Relaxed crystal structures

Sr2NiRuO6 (Fm-3m), relaxed in r2SCAN+U:
{"group": "Fm-3m", "cell": {"a": 7.836}, "sites": [["Sr", "8c", 0.25, 0.25, 0.25], ["Ni", "4a", 0, 0, 0], ["Ru", "4b", 0.5, 0.5, 0.5], ["O", "24e", 0.2568, 0, 0]]}

Ba2NiTcO6 (Fm-3m), relaxed in r2SCAN+U:
{"group": "Fm-3m", "cell": {"a": 8.037}, "sites": [["Ba", "8c", 0.25, 0.25, 0.25], ["Ni", "4a", 0, 0, 0], ["Tc", "4b", 0.5, 0.5, 0.5], ["O", "24e", 0.2607, 0, 0]]}

Ra2NiRhO6 (Fm-3m), relaxed in r2SCAN+U:
{"group": "Fm-3m", "cell": {"a": 8.147}, "sites": [["Ra", "8c", 0.25, 0.25, 0.25], ["Ni", "4a", 0, 0, 0], ["Rh", "4b", 0.5, 0.5, 0.5], ["O", "24e", 0.2599, 0, 0]]}

Ac2NiVO6 (C2/m), relaxed in r2SCAN+U:
{"group": "C2/m", "cell": {"a": 9.607, "b": 5.642, "c": 5.683, "beta": 126.17}, "sites": [["Ni", "2a", 0, 0, 0], ["Ac", "4i", 0.2503, 0, 0.7535], ["V", "2d", 0, 0.5, 0.5], ["O", "4i", 0.2618, 0, 0.3097], ["O", "8j", 0.0265, 0.255, 0.7708]]}

Ac2NiAlO6 (I4/mmm), relaxed in r2SCAN+U:
{"group": "I4/mmm", "cell": {"a": 5.447, "c": 7.93}, "sites": [["Ni", "2a", 0, 0, 0], ["Al", "2b", 0, 0, 0.5], ["Ac", "4d", 0, 0.5, 0.25], ["O", "4e", 0, 0, 0.2651], ["O", "8h", 0.2487, 0.2487, 0]]}

Ba2NiRuO6 (Fm-3m), relaxed in r2SCAN+U:
{"group": "Fm-3m", "cell": {"a": 8.024}, "sites": [["Ba", "8c", 0.25, 0.25, 0.25], ["Ni", "4a", 0, 0, 0], ["Ru", "4b", 0.5, 0.5, 0.5], ["O", "24e", 0.2597, 0, 0]]}

Ba2NiRhO6 (Fm-3m), relaxed in HSE06:
{"group": "Fm-3m", "cell": {"a": 7.999}, "sites": [["Ba", "8c", 0.25, 0.25, 0.25], ["Ni", "4a", 0, 0, 0], ["Rh", "4b", 0.5, 0.5, 0.5], ["O", "24e", 0.2602, 0, 0]]}
